Relaxed point defects in IrSb2C3O3F13 (P-1)

Each is one defect in a periodic cell, named by the atoms that it adds and removes. Nearby atoms may have rearranged, and its site needn't be the most stable one. Unless it was free, the lattice is the bulk crystal's, which may come from another functional.

Sb in place of one O atom (C12F52Ir4O11Sb9, charge -1), loosely relaxed in r2SCAN+rVV10:
88
Lattice="-1.9718 4.9898 -9.3678 8.1677 -8.5739 -0.0744 -8.4018 -8.4841 0.3085" pbc="T T T"
O -0.16 -2.053 -9.223
F 0.464 0.786 -9.18
F -4.995 -7.889 -9.017
O -3.759 -5.028 -9.048
F -4.993 -1.973 -8.562
C -0.221 -10.291 -8.507
F 2.787 -1.818 -8.539
F -2.531 -0.738 -8.381
F -2.921 -9.431 -8.228
C 0.058 -1.537 -8.244
Sb -4.303 -0.401 -7.815
Sb -4.572 -8.911 -7.494
F 2.013 -8.52 -7.36
O -1.331 -6.854 -7.262
F 2.694 -4.298 -7.317
F 0.057 -4.1 -7.26
F -5.796 -4.739 -7.208
O -1.242 1.721 -7.186
C -0.764 -7.82 -7.053
F -3.86 1.262 -7.072
F -8.391 -4.219 -6.974
C -0.654 0.788 -6.923
Ir 0.217 -9.322 -6.67
F -6.318 -8.313 -6.673
F -3.909 -7.349 -6.712
Ir 0.317 -0.741 -6.439
F -4.057 -1.256 -6.159
F 1.268 -6.257 -6.073
F -6.672 -2.395 -6.129
F -1.298 -10.316 -6.002
F -4.298 -9.941 -5.95
Sb 1.405 -4.385 -5.968
F 1.467 -2.378 -5.862
F -1.262 -1.747 -5.929
Sb -6.939 -4.334 -5.778
O -2.808 -3.942 -5.654
F -7.282 -6.156 -5.377
O -2.836 -12.51 -5.242
C 0.637 -8.612 -4.973
F 2.748 -4.41 -4.669
F -5.439 -4.208 -4.65
F -2.372 -8.035 -4.603
F 0.054 -4.331 -4.644
C -2.673 -3.472 -4.638
C 0.545 -0.014 -4.592
F -2.153 0.791 -4.628
F 3.32 -7.596 -4.517
F 0.087 -12.393 -4.444
C -2.619 -12.02 -4.242
F -5.084 -7.854 -4.234
F -3.345 -5.841 -3.486
O -7.713 -8.051 -3.258
Sb 4.753 -7.664 -3.301
F -0.9 -1.714 -3.323
F -3.57 -1.092 -3.347
F -0.565 -9.639 -3.162
Sb -3.539 -7.697 -3.173
F 4.926 -5.806 -3.208
Sb 0.62 -8.028 -3.087
F 1.651 -2.383 -3.06
F 2.073 -10.566 -2.99
F -3.632 -9.65 -2.902
Ir -2.442 -2.75 -2.794
Ir -2.296 -11.272 -2.456
F 1.539 -13.152 -2.267
C -1.494 -4.292 -2.341
F 1.579 -4.978 -2.167
F -4.18 -3.705 -2.221
F 6.121 -8.015 -2.051
O -0.982 -5.274 -2.1
C -1.415 -12.802 -1.99
F -2.027 -7.727 -2.009
F 3.814 -3.597 -2.035
F 3.483 -7.762 -1.915
O -0.939 -13.799 -1.681
F -4.621 -7.433 -1.665
Sb 2.289 -11.642 -1.468
Sb 2.046 -3.282 -1.445
C -2.141 -1.982 -0.971
F 0.236 -3.084 -0.858
F 0.709 -10.98 -0.705
C -1.98 -10.501 -0.691
F 3.386 -10.319 -0.687
F -5.872 -10.146 -0.324
F -2.712 -4.468 -0.061
F 2.621 -12.724 0.039
O 6.26 -10.105 -0.039
O -6.77 -7.205 -0.016

Sb in place of one Ir atom (C12F52Ir3O12Sb9, charge +2), loosely relaxed in r2SCAN+rVV10:
88
Lattice="-1.9718 4.9898 -9.3678 8.1677 -8.5739 -0.0744 -8.4018 -8.4841 0.3085" pbc="T T T"
O 4.294 -4.965 -9.263
F 0.824 1.025 -9.305
F -4.907 0.505 -9.217
F 0.445 -7.758 -9.091
F 3.397 -2.054 -8.655
C -0.067 -10.106 -8.416
C 0.008 -1.694 -8.429
F -2.857 -1.165 -8.439
F -5.744 -1.741 -8.285
F -2.535 -9.14 -8.126
Sb -4.433 -0.51 -7.707
Sb -4.38 -8.937 -7.618
O -1.579 -6.529 -7.353
O -1.21 1.551 -7.351
F 2.311 -4.956 -7.3
F 2.173 -0.096 -7.265
F -5.558 -4.174 -7.13
F -0.216 -4.249 -7.122
F -8.164 -3.868 -7.088
C -0.599 0.63 -7.092
C -0.972 -7.395 -6.976
F -3.993 -7.252 -6.906
F -3.854 1.075 -6.935
F 1.743 -8.359 -6.839
Ir 0.368 -0.901 -6.634
Sb 0.127 -9.231 -6.332
F 1.535 -2.565 -6.118
F -4.305 -1.46 -6.106
F -1.396 -10.2 -5.957
F -4.057 -9.802 -5.982
F -1.219 -1.824 -6.021
F -7.045 -6.24 -5.939
Sb 1.176 -4.522 -5.882
Sb -6.862 -4.391 -5.824
O 5.363 -4.036 -5.796
F 1.252 -10.672 -5.745
F 0.623 -6.374 -5.659
O -2.838 -3.885 -5.464
C 0.662 -0.142 -4.807
F -2.083 -7.913 -4.687
F 2.638 -4.613 -4.732
F -2.253 0.559 -4.724
F -0.032 -12.786 -4.59
C -2.856 -12.076 -4.467
F 3.225 -7.798 -4.545
F -5.536 -4.223 -4.529
F 0.002 -4.099 -4.475
F -4.802 -7.602 -4.415
C -2.678 -3.455 -4.434
C 0.418 -8.444 -4.245
F 4.962 -5.845 -3.554
O -7.577 -8.117 -3.506
F -0.92 -10.363 -3.355
Sb 4.709 -7.703 -3.381
F -3.013 -5.796 -3.371
F 4.506 -9.707 -3.262
F -3.607 -9.626 -3.222
O 0.678 -8.047 -3.229
Sb -3.352 -7.642 -3.245
F 2.097 -2.211 -3.204
F -0.905 -1.682 -3.24
F 1.888 -10.728 -2.926
Ir -2.497 -11.293 -2.664
Ir -2.426 -2.69 -2.605
C -1.548 -12.841 -2.186
F 1.769 -4.717 -2.197
F 1.65 -13.355 -2.126
F -1.908 -7.963 -2.078
F 6.117 -7.927 -2.149
C -1.404 -4.167 -2.085
F -4.247 -12.134 -1.99
F 3.506 -7.568 -1.956
F -4.196 -3.64 -1.984
O -0.97 -13.778 -1.916
F -4.49 -7.479 -1.774
O -0.812 -5.075 -1.744
Sb 2.366 -3.066 -1.552
Sb 2.162 -11.733 -1.36
C -2.156 -10.476 -0.876
F 0.674 -2.564 -0.888
F 0.421 -11.335 -0.751
C -2.128 -1.845 -0.823
F -5.089 -10.06 -0.596
F 3.024 -10.305 -0.518
O 1.699 -7.123 -0.061
F -2.804 -13.051 0.127
O -1.963 -10.009 0.132
O -6.501 -7.029 0.054

Sb in place of one Ir atom (C12F52Ir3O12Sb9, charge +1, atomic moments summing to 0.8 μB), loosely relaxed in r2SCAN+rVV10:
88
Lattice="-1.9718 4.9898 -9.3678 8.1677 -8.5739 -0.0744 -8.4018 -8.4841 0.3085" pbc="T T T"
O 4.301 -4.964 -9.28
F 0.813 1.019 -9.303
F 0.503 -7.589 -9.188
F -4.846 0.664 -9.184
F 3.017 -2.139 -8.636
F -5.385 -1.776 -8.46
C 0.009 -1.717 -8.361
C -0.038 -10.081 -8.338
F -2.762 -9.487 -8.328
F -2.726 -0.842 -8.32
Sb -4.503 -9.107 -7.682
Sb -4.426 -0.375 -7.66
O -1.655 -6.349 -7.532
C -1.192 -7.34 -7.269
F 2.337 -4.907 -7.312
O -1.192 1.545 -7.322
F -5.739 -4.192 -7.205
F 2.139 -0.071 -7.204
F -0.187 -4.219 -7.115
F 1.862 -8.466 -6.962
F -3.927 -7.46 -6.989
F -8.359 -4.052 -7.035
C -0.608 0.612 -7.044
F -3.87 1.214 -6.863
Ir 0.361 -0.917 -6.573
Sb 0.088 -9.144 -6.133
F -4.218 -1.377 -6.091
F -1.409 -10.282 -5.986
F -4.163 -9.977 -6.048
F 1.517 -2.574 -6.032
Sb 1.196 -4.558 -5.882
F -1.212 -1.853 -5.942
F 1.217 -10.765 -5.823
F -7.099 -6.209 -5.817
Sb -6.964 -4.339 -5.803
O 5.411 -4.07 -5.791
F 0.707 -6.409 -5.693
O -2.849 -3.902 -5.468
C 0.666 -0.131 -4.76
F -2.066 -7.933 -4.674
F 2.664 -4.606 -4.727
F -2.21 0.555 -4.716
F -5.547 -4.233 -4.597
F -0.064 -12.74 -4.497
C -2.817 -12.087 -4.471
F 3.255 -7.781 -4.503
F -4.774 -7.637 -4.5
F 0.002 -4.182 -4.47
C -2.659 -3.456 -4.45
C 0.684 -8.535 -3.807
F 5.028 -5.839 -3.565
O -7.556 -8.085 -3.472
Sb 4.757 -7.695 -3.371
F -3.033 -5.812 -3.376
F -0.942 -10.341 -3.325
F -3.63 -9.65 -3.26
F 4.561 -9.697 -3.256
Sb -3.365 -7.659 -3.278
F 2.072 -2.203 -3.187
F -0.845 -1.708 -3.219
F 1.937 -10.692 -3.069
O 0.811 -7.925 -2.868
Ir -2.508 -11.294 -2.658
Ir -2.39 -2.707 -2.616
F 4.129 -3.664 -2.333
F 1.64 -13.275 -2.19
F 6.178 -7.915 -2.154
F 1.743 -4.712 -2.195
C -1.54 -12.819 -2.146
F -1.971 -7.987 -2.052
C -1.405 -4.203 -2.095
F -4.179 -3.621 -2.051
F -4.568 -7.512 -1.861
F 3.582 -7.527 -1.929
O -0.956 -13.744 -1.848
O -0.831 -5.122 -1.756
Sb 2.186 -11.646 -1.462
Sb 2.36 -3.072 -1.543
F 0.439 -11.196 -0.895
C -2.212 -10.481 -0.865
F 0.678 -2.551 -0.869
C -2.111 -1.865 -0.833
F 3.046 -10.167 -0.703
F -5.063 -10.077 -0.61
O 1.73 -7.148 0
F -2.952 -13.175 0.095
O -6.411 -7.016 0.123
O -2.026 -10.041 0.157
